Relaxed crystal structures

CaBeP (P63/mmc), relaxed in r2SCAN:
{"group": "P6_3/mmc", "cell": {"a": 3.712, "c": 8.538}, "sites": [["Ca", "2a", 0, 0, 0], ["Be", "2c", "1/3", "2/3", 0.25], ["P", "2d", "1/3", "2/3", 0.75]]}
